Relaxed crystal structures

VCoGe (Pnma), relaxed in r2SCAN:
{"group": "Pnma", "cell": {"a": 5.964, "b": 3.775, "c": 6.913}, "sites": [["V", "4c", 0.0231, 0.25, 0.186], ["Co", "4c", 0.1483, 0.25, 0.5507], ["Ge", "4c", 0.7643, 0.25, 0.624]]}

LuCoSi (P4/nmm), relaxed in r2SCAN:
{"group": "P4/nmm", "origin": 2, "cell": {"a": 3.849, "c": 6.574}, "sites": [["Lu", "2c", 0.25, 0.25, 0.3225], ["Co", "2a", 0.75, 0.25, 0], ["Si", "2c", 0.25, 0.25, 0.803]]}
